Relaxed crystal structures

YInHfTe5 (I4mm), relaxed in r2SCAN+rVV10:
{"group": "I4mm", "cell": {"a": 4.428, "c": 23.787}, "sites": [["Y", "2a", 0, 0, 0], ["In", "2a", 0, 0, 0.3334], ["Hf", "2a", 0, 0, 0.6783], ["Te", "2a", 0, 0, 0.2123], ["Te", "2a", 0, 0, 0.4579], ["Te", "2a", 0, 0, 0.8128], ["Te", "4b", 0, 0.5, 0.0938]]}

YInHfTe5 (P3m1), relaxed in r2SCAN+rVV10:
{"group": "P3m1", "cell": {"a": 4.233, "c": 17.474}, "sites": [["Hf", "1a", 0, 0, 0], ["Te", "1b", "1/3", "2/3", 0.0918], ["Te", "1c", "2/3", "1/3", 0.9054], ["Te", "1c", "2/3", "1/3", 0.276], ["Y", "1a", 0, 0, 0.3717], ["Te", "1b", "1/3", "2/3", 0.4807], ["In", "1b", "1/3", "2/3", 0.6357], ["Te", "1a", 0, 0, 0.7149]]}

YInHfTe5 (P-1), relaxed in r2SCAN+rVV10:
{"group": "P-1", "cell": {"a": 11.145, "b": 12.042, "c": 8.55, "alpha": 91.13, "beta": 100.91, "gamma": 105.23}, "sites": [["Y", "2i", 0.3105, 0.7035, 0.449], ["Hf", "2i", 0.311, 0.7029, 0.9506], ["Y", "2i", 0.0955, 0.3972, 0.6451], ["Hf", "2i", 0.1008, 0.9004, 0.1567], ["In", "2i", 0.29, 0.0619, 0.7118], ["In", "2i", 0.2957, 0.3315, 0.1883], ["Te", "2i", 0.0828, 0.1351, 0.1383], ["Te", "2i", 0.1039, 0.6584, 0.1364], ["Te", "2i", 0.3129, 0.4659, 0.9296], ["Te", "2i", 0.3111, 0.9423, 0.9884], ["Te", "2i", 0.0723, 0.1411, 0.6317], ["Te", "2i", 0.1087, 0.6573, 0.6634], ["Te", "2i", 0.3115, 0.452, 0.4708], ["Te", "2i", 0.3107, 0.9584, 0.4261], ["Te", "2i", 0.5014, 0.2296, 0.2354], ["Te", "2i", 0.4978, 0.2652, 0.7675]]}

YInHfTe5 (Pm), relaxed in r2SCAN+rVV10:
{"group": "Pm", "cell": {"a": 7.414, "b": 4.223, "c": 17.035, "beta": 90.15}, "sites": [["Hf", "1a", 0, 0, 0], ["Y", "1b", 0.4982, 0.5, -0.001], ["Te", "1a", 0.3127, 0, 0.0996], ["Te", "1b", 0.8475, 0.5, 0.0962], ["Te", "1a", 0.6842, 0, 0.8971], ["Te", "1b", 0.151, 0.5, 0.8992], ["Te", "1a", 0.6826, 0, 0.2802], ["Te", "1b", 0.1414, 0.5, 0.2848], ["Hf", "1a", -0.0109, 0, 0.3766], ["Y", "1b", 0.4947, 0.5, 0.3755], ["Te", "1a", 0.3133, 0, 0.4801], ["Te", "1b", 0.8365, 0.5, 0.4799], ["In", "1a", 0.3249, 0, 0.6437], ["In", "1b", 0.8315, 0.5, 0.6447], ["Te", "1a", -0.0032, 0, 0.7248], ["Te", "1b", 0.4978, 0.5, 0.7217]]}

YInHfTe5 (P21/m), relaxed in r2SCAN+rVV10:
{"group": "P2_1/m", "cell": {"a": 11.623, "b": 4.15, "c": 13.344, "beta": 122.37}, "sites": [["Y", "2e", 0.1729, 0.25, 0.1996], ["Hf", "2e", 0.4047, 0.75, 0.0647], ["In", "2e", 0.7442, 0.75, 0.4385], ["Te", "2e", 0.1383, 0.75, 0.0143], ["Te", "2e", 0.0493, 0.75, 0.2953], ["Te", "2e", 0.3332, 0.75, 0.4078], ["Te", "2e", 0.4756, 0.25, 0.2386], ["Te", "2e", 0.6802, 0.75, 0.1167]]}

YInHfTe5 (P-1), relaxed in r2SCAN+rVV10:
{"group": "P-1", "cell": {"a": 7.697, "b": 7.747, "c": 42.619, "alpha": 86.9, "beta": 90.91, "gamma": 119.77}, "sites": [["In", "2i", 0.3292, 0.6585, 0], ["Te", "2i", 0.3643, -0.0138, 0.0407], ["Te", "2i", 0.0163, 0.3439, 0.0394], ["Te", "2i", 0.6591, 0.6294, 0.0394], ["Y", "2i", 0.0115, 0.6565, 0.0802], ["Y", "2i", 0.328, 0.2894, 0.0802], ["Te", "2i", -0.0165, -0.0403, 0.1198], ["Te", "2i", 0.3228, 0.6043, 0.1205], ["Te", "2i", 0.6778, 0.3145, 0.1205], ["Y", "2i", -0.0107, 0.2762, 0.1624], ["Y", "2i", 0.6583, 0.6145, 0.1625], ["Te", "2i", 0.6212, -0.0658, 0.1959], ["Te", "2i", 0.0119, 0.6229, 0.1977], ["Te", "2i", 0.3224, 0.2444, 0.1978], ["In", "2i", 0.6537, -0.0874, 0.2592], ["In", "2i", -0.0223, 0.5737, 0.2612], ["In", "2i", 0.3159, 0.2501, 0.2613], ["Te", "2i", 0.3168, -0.098, 0.2897], ["Te", "2i", -0.026, 0.2305, 0.2912], ["Te", "2i", 0.6461, 0.5734, 0.2911], ["Te", "2i", 0.1772, 0.3736, 0.3773], ["Te", "2i", 0.6758, 0.3703, 0.3773], ["Te", "2i", 0.1738, 0.8722, 0.3776], ["Te", "2i", 0.6751, 0.8717, 0.377], ["Hf", "2i", 0.0055, 0.0259, 0.4195], ["Hf", "2i", 0.5048, 0.0246, 0.4195], ["Hf", "2i", 0.0058, 0.5246, 0.4195], ["Hf", "2i", 0.5073, 0.5265, 0.4194], ["Te", "2i", 0.3361, 0.1785, 0.4615], ["Te", "2i", 0.8357, 0.1789, 0.4616], ["Te", "2i", 0.3365, 0.6781, 0.4616], ["Te", "2i", 0.8362, 0.6791, 0.4616]]}

YInHfTe5 (P31m), relaxed in r2SCAN+rVV10:
{"group": "P31m", "cell": {"a": 7.381, "c": 17.08}, "sites": [["Y", "1a", 0, 0, 0], ["Hf", "2b", "1/3", "2/3", 0.0008], ["Te", "3c", 0.3524, 0, 0.0966], ["Te", "3c", 0.6478, 0, 0.9015], ["Te", "3c", 0.6856, 0, 0.2835], ["Hf", "1a", 0, 0, 0.3756], ["Y", "2b", "1/3", "2/3", 0.3786], ["Te", "3c", 0.3191, 0, 0.4835], ["In", "3c", 0.3288, 0, 0.6457], ["Te", "1a", 0, 0, 0.7279], ["Te", "2b", "1/3", "2/3", 0.7224]]}

YInHfTe5 (P1), relaxed in r2SCAN+rVV10:
{"group": "P1", "cell": {"a": 7.755, "b": 7.754, "c": 42.244, "alpha": 89.37, "beta": 91.26, "gamma": 120.01}, "sites": [["Te", "1a", 0.6667, 0, 0], ["Te", "1a", -0.0319, 0.6463, 0], ["Te", "1a", 0.313, 0.3449, 0], ["Y", "1a", 0.0083, -0.0046, 0.0368], ["Y", "1a", 0.3219, 0.6866, 0.0368], ["Y", "1a", 0.6307, 0.3091, 0.0368], ["Te", "1a", 0.3257, -0.003, 0.0819], ["Te", "1a", -0.0083, 0.3303, 0.0765], ["Te", "1a", 0.6584, 0.6637, 0.0769], ["In", "1a", -0.0004, 0.3303, 0.1404], ["In", "1a", 0.6663, 0.6636, 0.1408], ["Te", "1a", 0.0379, -0.003, 0.1619], ["Te", "1a", 0.3355, 0.6994, 0.1619], ["Te", "1a", 0.6331, 0.2945, 0.1619], ["In", "1a", 0.0064, -0.0031, 0.2273], ["In", "1a", 0.3434, 0.6599, 0.2274], ["In", "1a", 0.6804, 0.3339, 0.2273], ["Te", "1a", 0.6785, -0.003, 0.2565], ["Te", "1a", 0.0153, 0.6653, 0.2565], ["Te", "1a", 0.3468, 0.3285, 0.2565], ["Te", "1a", 0.3564, -0.003, 0.3322], ["Te", "1a", 0.0227, 0.3304, 0.3317], ["Te", "1a", 0.6894, 0.6637, 0.3317], ["Y", "1a", 0.6945, -0.003, 0.3686], ["Y", "1a", 0.0268, 0.6635, 0.3686], ["Y", "1a", 0.3603, 0.3306, 0.3686], ["Te", "1a", 0.0245, -0.003, 0.4137], ["Te", "1a", 0.3656, 0.6551, 0.4136], ["Te", "1a", 0.7075, 0.3389, 0.4136], ["Y", "1a", 0.038, 0.3311, 0.457], ["Y", "1a", 0.704, 0.6629, 0.457], ["Te", "1a", 0.6821, -0.003, 0.49], ["Te", "1a", 1.0621, 0.6849, 0.4915], ["Te", "1a", 0.3741, 0.3091, 0.4916], ["In", "1a", 0.7206, -0.0026, 0.5545], ["In", "1a", 0.0443, 0.6592, 0.5564], ["In", "1a", 0.3825, 0.3355, 0.5564], ["Te", "1a", 0.3901, -0.0028, 0.584], ["Te", "1a", 0.0484, 0.3268, 0.5859], ["Te", "1a", 0.7194, 0.6683, 0.5859], ["Te", "1a", 0.2808, 0.501, 0.6713], ["Te", "1a", 0.7777, 0.4946, 0.6713], ["Te", "1a", 0.2745, 0.9979, 0.6718], ["Te", "1a", 0.7775, 0.9978, 0.6709], ["Hf", "1a", 0.1145, 0.1628, 0.7139], ["Hf", "1a", 0.6168, 0.1658, 0.7139], ["Hf", "1a", 0.1166, 0.6641, 0.7139], ["Hf", "1a", 0.6156, 0.665, 0.7138], ["Te", "1a", 0.4546, 0.3312, 0.7559], ["Te", "1a", 0.9527, 0.3311, 0.7561], ["Te", "1a", 0.4542, 0.8293, 0.756], ["Te", "1a", 0.9553, 0.8326, 0.756], ["Te", "1a", 0.2963, 0.4976, 0.8333], ["Te", "1a", 0.7963, 0.4974, 0.8333], ["Te", "1a", 0.2964, 0.9975, 0.8334], ["Te", "1a", 0.7966, 0.9976, 0.8333], ["Hf", "1a", 0.1362, 0.1659, 0.8759], ["Hf", "1a", 0.6355, 0.163, 0.8759], ["Hf", "1a", 0.1332, 0.6637, 0.8759], ["Hf", "1a", 0.6349, 0.6641, 0.876], ["Te", "1a", 0.4744, 0.3307, 0.9179], ["Te", "1a", 0.9733, 0.3308, 0.9185], ["Te", "1a", 0.472, 0.8298, 0.9179], ["Te", "1a", 0.9735, 0.8321, 0.9179]]}

YInHfTe5 (P-3), relaxed in r2SCAN+rVV10:
{"group": "P-3", "cell": {"a": 7.788, "c": 42.469}, "sites": [["Y", "2d", "1/3", "2/3", 0], ["Te", "6g", 0.3539, 0, 0.042], ["In", "2c", 0, 0, 0.0472], ["Te", "2c", 0, 0, 0.1199], ["Te", "2d", "1/3", "2/3", 0.1198], ["Te", "2d", "2/3", "1/3", 0.1198], ["Y", "6g", 0.34, 0, 0.1555], ["Te", "6g", 0.6706, -0.0004, 0.1977], ["In", "6g", 0.6674, -0.0005, 0.262], ["Te", "6g", 0.3355, 0.0015, 0.2911], ["Te", "2d", "2/3", "1/3", 0.3773], ["Te", "6g", 0.1701, 0.3331, 0.3779], ["Hf", "2c", 0, 0, 0.4199], ["Hf", "6g", 0.5017, 0.0005, 0.4198], ["Te", "2d", "1/3", "2/3", 0.4614], ["Te", "6g", 0.3336, 0.1689, 0.4616]]}

YInHfTe5 (Pm), relaxed in r2SCAN+rVV10:
{"group": "Pm", "cell": {"a": 21.957, "b": 4.248, "c": 17.942, "beta": 98.13}, "sites": [["Hf", "1a", 0.99, 0, 0], ["Y", "1b", 0.1644, 0.5, -0.0038], ["Y", "1a", 0.3399, 0, 0.0139], ["Y", "1b", 0.5192, 0.5, 0.0327], ["Hf", "1a", 0.6791, 0, 0.0304], ["Hf", "1b", 0.8353, 0.5, 0.0191], ["Te", "1a", 0.871, 0, 0.92], ["Te", "1b", 0.034, 0.5, 0.9114], ["Te", "1a", 0.2188, 0, 0.911], ["Te", "1b", 0.397, 0.5, 0.9312], ["Te", "1a", 0.5648, 0, 0.9358], ["Te", "1b", 0.7173, 0.5, 0.9323], ["Te", "1a", 0.1127, 0, 0.0968], ["Te", "1b", 0.2839, 0.5, 0.1123], ["Te", "1a", 0.463, 0, 0.1308], ["Te", "1b", 0.6469, 0.5, 0.129], ["Te", "1a", 0.8033, 0, 0.1172], ["Te", "1b", 0.9589, 0.5, 0.1005], ["In", "1a", 0.1178, 0, 0.251], ["In", "1b", 0.2875, 0.5, 0.2648], ["In", "1a", 0.464, 0, 0.2828], ["In", "1b", 0.6352, 0.5, 0.4018], ["In", "1a", 0.8023, 0, 0.3871], ["In", "1b", 0.9753, 0.5, 0.3707], ["Te", "1a", -0.0064, 0, 0.2741], ["Te", "1b", 0.178, 0.5, 0.3332], ["Te", "1a", 0.3497, 0, 0.3438], ["Te", "1b", 0.5056, 0.5, 0.3793], ["Te", "1a", 0.6768, 0, 0.32], ["Te", "1b", 0.847, 0.5, 0.3091], ["Te", "1a", 0.1986, 0, 0.527], ["Te", "1b", 0.3567, 0.5, 0.542], ["Te", "1a", 0.5133, 0, 0.5563], ["Te", "1b", 0.667, 0.5, 0.5558], ["Te", "1a", 0.8362, 0, 0.539], ["Te", "1b", 0.0125, 0.5, 0.5218], ["Y", "1a", 0.0913, 0, 0.6202], ["Hf", "1b", 0.2517, 0.5, 0.6273], ["Hf", "1a", 0.4099, 0, 0.641], ["Hf", "1b", 0.5682, 0.5, 0.6559], ["Y", "1a", 0.7432, 0, 0.6539], ["Y", "1b", 0.9153, 0.5, 0.6366], ["Te", "1a", 0.9909, 0, 0.7196], ["Te", "1b", 0.1574, 0.5, 0.7186], ["Te", "1a", 0.3118, 0, 0.7265], ["Te", "1b", 0.4701, 0.5, 0.7401], ["Te", "1a", 0.6346, 0, 0.7427], ["Te", "1b", 0.8172, 0.5, 0.7388]]}

YInHfTe5 (Pnma), relaxed in r2SCAN+rVV10:
{"group": "Pnma", "cell": {"a": 34.768, "b": 4.264, "c": 7.21}, "sites": [["Hf", "4c", 0.0923, 0.25, 0.2427], ["Y", "4c", 0.0966, 0.75, 0.7596], ["In", "4c", 0.2231, 0.25, 0.4454], ["Te", "4c", 0.1473, 0.25, 0.5697], ["Te", "4c", 0.1434, 0.75, 0.1118], ["Te", "4c", 0.0462, 0.25, 0.9247], ["Te", "4c", 0.0477, 0.75, 0.411], ["Te", "4c", 0.2283, 0.25, 0.0431]]}

YInHfTe5 (P21/c), relaxed in r2SCAN+rVV10:
{"group": "P2_1/c", "cell": {"a": 8.66, "b": 7.139, "c": 34.742, "beta": 90.17}, "sites": [["Hf", "4e", 0.12, 0.2497, 0.0931], ["Y", "4e", 0.6232, 0.2568, 0.0926], ["Hf", "4e", 0.3741, 0.7747, 0.0941], ["Y", "4e", 0.8778, 0.7631, 0.0964], ["In", "4e", 0.1274, 0.4845, 0.2229], ["In", "4e", 0.6206, 0.4818, 0.2225], ["Te", "4e", 0.1392, 0.5828, 0.1449], ["Te", "4e", 0.6133, 0.6056, 0.1465], ["Te", "4e", 0.3628, 0.0938, 0.1431], ["Te", "4e", 0.8861, 0.1139, 0.145], ["Te", "4e", 0.1355, 0.9235, 0.0467], ["Te", "4e", 0.6125, 0.8986, 0.0464], ["Te", "4e", 0.3559, 0.4395, 0.0488], ["Te", "4e", 0.8897, 0.4173, 0.0462], ["Te", "4e", 0.1264, 0.0764, 0.2304], ["Te", "4e", 0.6243, 0.0752, 0.228]]}

YInTe3 (Cm), relaxed in r2SCAN+rVV10:
{"group": "Cm", "cell": {"a": 7.621, "b": 13.201, "c": 28.174, "beta": 84.83}, "sites": [["Te", "2a", 0.68, 0, 0], ["Te", "4b", 0.6611, 0.3269, 0], ["Y", "2a", 1.0018, 0, 0.0575], ["Y", "4b", 0.9713, 0.3436, 0.0577], ["Te", "2a", 0.2917, 0, 0.1262], ["Te", "4b", 0.2945, 0.3334, 0.1189], ["In", "4b", 0.2624, 0.3334, 0.215], ["Te", "2a", 0.9575, 0, 0.2477], ["Te", "4b", 0.8984, 0.353, 0.2476], ["In", "2a", 0.8813, 0, 0.3464], ["In", "4b", 0.887, 0.3314, 0.3464], ["Te", "2a", 0.5348, 0, 0.3916], ["Te", "4b", 0.5376, 0.3342, 0.3916], ["Te", "2a", 0.1668, 0, 0.5026], ["Te", "4b", 0.1668, 0.3333, 0.5021], ["Y", "2a", 0.4813, 0, 0.5599], ["Y", "4b", 0.4807, 0.3332, 0.5599], ["Te", "2a", 0.7862, 0, 0.6277], ["Te", "4b", 0.7944, 0.3305, 0.6276], ["Y", "4b", 0.1024, 0.3332, 0.6952], ["Te", "2a", 0.3924, 0, 0.7459], ["Te", "4b", 0.4304, 0.3455, 0.7468], ["In", "2a", 0.3896, 0, 0.8437], ["In", "4b", 0.3838, 0.3315, 0.8448], ["Te", "2a", 0.039, 0, 0.8886], ["Te", "4b", 0.0364, 0.3341, 0.8902]]}

YInHfTe5 (P3), relaxed in r2SCAN+rVV10:
{"group": "P3", "cell": {"a": 7.769, "c": 42.155}, "sites": [["Y", "1a", 0, 0, 0], ["Y", "1b", "1/3", "2/3", 0], ["Y", "3d", 0.003, 0.3335, 0.9117], ["Y", "3d", 0.3548, 0.023, 0.423], ["In", "1a", 0, 0, 0.319], ["In", "1b", "1/3", "2/3", 0.3194], ["In", "3d", 0.004, 0.3333, 0.0992], ["In", "3d", 0.004, 0.3333, 0.2324], ["Hf", "1a", 0, 0, 0.5844], ["Hf", "1a", 0, 0, 0.7474], ["Hf", "3d", 0.0008, 0.5004, 0.7474], ["Hf", "3d", 0.0005, 0.5017, 0.5845], ["Te", "1a", 0, 0, 0.1294], ["Te", "1a", 0, 0, 0.383], ["Te", "1a", 0, 0, 0.8752], ["Te", "1b", "1/3", "2/3", 0.1294], ["Te", "1b", "1/3", "2/3", 0.3834], ["Te", "1b", "1/3", "2/3", 0.5419], ["Te", "1b", "1/3", "2/3", 0.7049], ["Te", "1b", "1/3", "2/3", 0.875], ["Te", "1c", "2/3", "1/3", 0.1283], ["Te", "1c", "2/3", "1/3", 0.3776], ["Te", "1c", "2/3", "1/3", 0.627], ["Te", "1c", "2/3", "1/3", 0.789], ["Te", "1c", "2/3", "1/3", 0.8774], ["Te", "3d", 0.0086, 0.6752, 0.9577], ["Te", "3d", 0.0174, 0.6813, 0.4596], ["Te", "3d", 0.1664, 0.8331, 0.79], ["Te", "3d", 0.1665, 0.3334, 0.6271], ["Te", "3d", 0.333, 0.1666, 0.7051], ["Te", "3d", 0.3335, 0.1655, 0.5425], ["Te", "3d", 0.3356, 0.3334, 0.2033], ["Te", "3d", 0.3568, 0.0235, 0.0348], ["Te", "3d", 0.3695, 0.0363, 0.298]]}

YInHfTe5 (P21/m), relaxed in r2SCAN+rVV10:
{"group": "P2_1/m", "cell": {"a": 7.505, "b": 12.733, "c": 17.671, "beta": 97.7}, "sites": [["Y", "2e", 0.1045, 0.25, 0.0978], ["Y", "4f", 0.229, 0.5824, 0.5032], ["In", "2e", 0.6731, 0.25, 0.7474], ["In", "4f", 0.3273, 0.0849, 0.2533], ["Hf", "2e", 0.2136, 0.25, 0.5056], ["Hf", "4f", 0.1, 0.5846, 0.0907], ["Te", "2e", 0.0331, 0.25, 0.8123], ["Te", "2e", 0.4952, 0.25, 0.1871], ["Te", "2e", 0.5923, 0.25, 0.5884], ["Te", "2e", 0.7488, 0.25, 0.9923], ["Te", "2e", 0.9073, 0.25, 0.3961], ["Te", "4f", 0.0324, 0.5713, 0.8061], ["Te", "4f", 0.1208, 0.0915, 0.6048], ["Te", "4f", 0.2416, 0.0752, 0.9984], ["Te", "4f", 0.3847, 0.0926, 0.4125], ["Te", "4f", 0.4762, 0.5821, 0.1823]]}

YInHfTe5 (P21/m), relaxed in r2SCAN:
{"group": "P2_1/m", "cell": {"a": 7.638, "b": 12.828, "c": 17.946, "beta": 98.62}, "sites": [["Y", "2e", 0.1034, 0.25, 0.0976], ["Y", "4f", 0.2297, 0.5827, 0.502], ["In", "2e", 0.6745, 0.25, 0.7464], ["In", "4f", 0.3241, 0.0848, 0.2549], ["Hf", "2e", 0.214, 0.25, 0.5045], ["Hf", "4f", 0.0986, 0.5846, 0.0905], ["Te", "2e", 0.0291, 0.25, 0.8144], ["Te", "2e", 0.4872, 0.25, 0.1904], ["Te", "2e", 0.5939, 0.25, 0.5881], ["Te", "2e", 0.7535, 0.25, 0.9903], ["Te", "2e", 0.904, 0.25, 0.3992], ["Te", "4f", 0.0294, 0.5711, 0.8084], ["Te", "4f", 0.1248, 0.0914, 0.6012], ["Te", "4f", 0.2372, 0.075, 1.0002], ["Te", "4f", 0.3832, 0.0926, 0.4132], ["Te", "4f", 0.4687, 0.5817, 0.1847]]}
